Relaxed structures: Pm-3m CsBr(110) on I4/m Ba2CaWO6(112)

2 cells of CsBr(110) on 1 of Ba2CaWO6(112), with [1-10] along [11-1]; the film is strained by −1.9% and −1.9% in the plane and +1.2% along its normal. The learned potential PET-MAD placed the film on the substrate, for up to three pairs of terminations. DFT then relaxed up to 6 Å on each side of the interface, with the rest of the substrate held and the rest of the film rigid, and the same atoms of each slab alone.

The interface (14 Ba, 12 Br, 7 Ca, 12 Cs, 42 O and 7 W atoms), relaxed in r2SCAN+rVV10:
94
Lattice="5.9258 0 0 0 8.3789 0 0 0 51.2" pbc="T T F"
O 1.465 4.168 6.523
O 4.47 4.214 6.522
W 0.003 4.184 7.585
O 5.894 2.238 7.775
O 0.042 6.133 7.79
Ba 2.973 2.39 7.871
Ba 2.961 5.981 7.869
Ca 0.005 8.377 7.854
O 1.362 4.155 9.159
O 4.578 4.201 9.158
O 1.643 0.049 9.263
O 4.29 8.356 9.263
Ba 0.008 2.188 10.642
Ba 0.006 6.189 10.645
O 3.009 1.911 10.713
Ca 2.969 4.187 10.733
O 2.92 6.461 10.66
W 2.968 8.374 10.694
O 1.609 0 12.04
O 4.326 8.325 12.039
O 1.363 4.189 12.286
O 4.572 4.244 12.286
Ca 0.004 0 13.644
Ba 2.967 2.095 13.644
O 5.892 2.269 13.606
W 0.004 4.189 13.644
Ba 2.967 6.284 13.644
O 0.042 6.11 13.682
O 1.362 4.135 15.002
O 4.571 4.189 15.002
O 4.325 0 15.249
O 1.608 0.054 15.249
W 2.966 0 16.607
O 3.004 1.921 16.645
Ba 0.003 2.095 16.607
Ca 2.966 4.189 16.607
Ba 0.003 6.284 16.607
O 2.928 6.458 16.569
O 1.607 0 17.965
O 4.324 8.325 17.965
O 1.361 4.189 18.212
O 4.57 4.244 18.212
O 5.89 2.269 19.532
Ca 0.002 0 19.57
Ba 2.965 2.095 19.57
W 0.002 4.189 19.57
O 0.04 6.11 19.608
Ba 2.965 6.284 19.57
O 1.36 4.135 20.928
O 4.569 4.189 20.928
O 4.323 0 21.174
O 1.606 0.054 21.174
W 2.962 0.003 22.526
Ca 2.969 4.191 22.486
O 2.92 6.464 22.498
O 3.01 1.919 22.563
Ba 0.007 2.157 22.555
Ba 0.006 6.227 22.553
O 1.626 0.015 23.938
O 4.323 8.32 23.915
O 1.355 4.182 24.055
O 4.592 4.229 24.063
Ca 5.9 -0.001 25.419
O 5.92 2.236 25.446
Ba 2.984 2.337 25.359
Ba 2.973 6.05 25.354
O 0.074 6.146 25.487
W 0.021 4.193 25.57
O 1.432 4.151 26.735
O 4.539 4.207 26.727
Br 3.349 8.377 27.704
Cs 0.136 2.332 28.896
Cs 0.136 6.036 28.889
Br 3.101 4.184 29.728
Br 0.164 8.371 31.953
Cs 3.123 2.091 32.439
Cs 3.122 6.273 32.443
Br 0.156 4.181 32.492
Cs 0.161 2.088 35.442
Br 3.124 4.183 35.442
Cs 0.161 6.278 35.442
Br 3.124 8.372 35.442
Cs 3.124 2.088 38.499
Br 0.161 4.183 38.499
Cs 3.124 6.278 38.499
Br 0.161 8.372 38.499
Cs 0.169 2.093 41.566
Br 3.127 4.184 41.58
Cs 0.169 6.282 41.566
Br 3.127 8.373 41.58
Cs 3.12 2.091 44.616
Br 0.154 4.184 44.637
Cs 3.12 6.28 44.616
Br 0.154 8.374 44.637

The strained slab of Pm-3m CsBr(110) alone (12 Br and 12 Cs atoms), relaxed in r2SCAN+rVV10:
24
Lattice="5.9258 0 0 0 8.3789 0 0 0 28.8" pbc="T T F"
Cs 0.166 2.092 6.748
Br 3.128 4.187 6.74
Cs 0.166 6.282 6.748
Br 3.128 8.377 6.74
Cs 3.13 2.091 9.805
Br 0.167 4.187 9.797
Cs 3.13 6.281 9.805
Br 0.167 8.376 9.797
Cs 0.168 2.091 12.865
Br 3.131 4.186 12.865
Cs 0.168 6.281 12.865
Br 3.131 8.376 12.865
Cs 3.131 2.091 15.922
Br 0.168 4.186 15.922
Cs 3.131 6.281 15.922
Br 0.168 8.376 15.922
Cs 0.175 2.096 18.989
Br 3.133 4.187 19.003
Cs 0.175 6.285 18.989
Br 3.133 8.377 19.003
Cs 3.127 2.094 22.039
Cs 3.127 6.283 22.039
Br 0.161 4.188 22.06
Br 0.161 8.377 22.06

The interface (14 Ba, 12 Br, 7 Ca, 12 Cs, 42 O and 7 W atoms), relaxed in r2SCAN+rVV10:
94
Lattice="5.9258 0 0 0 8.3789 0 0 0 51.2" pbc="T T F"
O 2.257 8.37 6.641
O 4.606 4.196 6.69
Ca 0.295 8.373 7.57
Ba 3.056 2.011 7.668
Ba 3.057 6.352 7.675
O 0.136 2.302 7.822
O 0.151 6.066 7.841
W 5.855 4.183 7.99
O 1.758 4.173 8.602
O 4.311 8.374 9.297
O 1.525 0.033 9.461
O 4.895 4.179 9.509
O 3.018 1.917 10.737
Ca 2.935 4.186 10.688
O 2.953 6.454 10.681
W 2.965 8.373 10.674
Ba 5.922 1.959 10.805
Ba 0.003 6.404 10.806
O 1.609 0 12.079
O 4.326 8.325 12.079
O 1.363 4.189 12.325
O 4.572 4.244 12.325
O 5.892 2.269 13.645
Ca 0.004 0 13.684
Ba 2.967 2.095 13.684
W 0.004 4.189 13.684
O 0.042 6.11 13.722
Ba 2.967 6.284 13.684
O 1.362 4.135 15.042
O 4.571 4.189 15.042
O 4.325 0 15.288
O 1.608 0.054 15.288
W 2.966 0 16.646
Ba 0.003 2.095 16.646
Ca 2.966 4.189 16.646
Ba 0.003 6.284 16.646
O 2.928 6.458 16.608
O 3.004 1.921 16.685
O 1.607 0 18.005
O 4.324 8.325 18.005
O 1.361 4.189 18.251
O 4.57 4.244 18.251
Ca 0.002 0 19.609
Ba 2.965 2.095 19.609
O 5.89 2.269 19.571
W 0.002 4.189 19.609
O 0.04 6.11 19.648
Ba 2.965 6.284 19.609
O 1.36 4.135 20.968
O 4.569 4.189 20.968
O 4.323 0 21.214
O 1.606 0.054 21.214
Ba 0.03 1.972 22.457
Ba 0.039 6.421 22.46
O 2.903 6.458 22.545
W 2.983 0.005 22.623
O 2.967 1.928 22.615
Ca 2.973 4.193 22.636
O 0.979 4.197 23.766
O 4.439 8.34 23.783
O 1.675 8.378 24.04
O 4.01 4.207 24.91
O 5.74 2.288 25.259
W 5.879 4.194 25.261
O 5.769 6.096 25.295
Ca 5.713 0.005 25.571
Ba 2.828 1.999 25.769
Ba 2.824 6.397 25.788
O 3.883 0.01 26.689
O 0.973 4.17 26.719
Br 2.153 2.084 29.181
Br 2.154 6.286 29.177
Cs 5.222 4.184 29.283
Cs 5.005 8.377 29.355
Br 5.121 2.109 32.31
Cs 2.173 4.185 32.272
Br 5.121 6.262 32.308
Cs 2.139 8.375 32.267
Br 2.159 2.091 35.336
Cs 5.122 4.185 35.336
Br 2.159 6.28 35.336
Cs 5.122 8.375 35.336
Br 5.122 2.091 38.393
Cs 2.159 4.185 38.393
Br 5.122 6.28 38.393
Cs 2.159 8.375 38.393
Cs 5.13 0 41.46
Br 2.162 2.092 41.474
Cs 5.13 4.19 41.46
Br 2.162 6.281 41.474
Br 5.115 2.092 44.53
Cs 2.155 4.188 44.51
Br 5.115 6.282 44.53
Cs 2.155 8.377 44.51
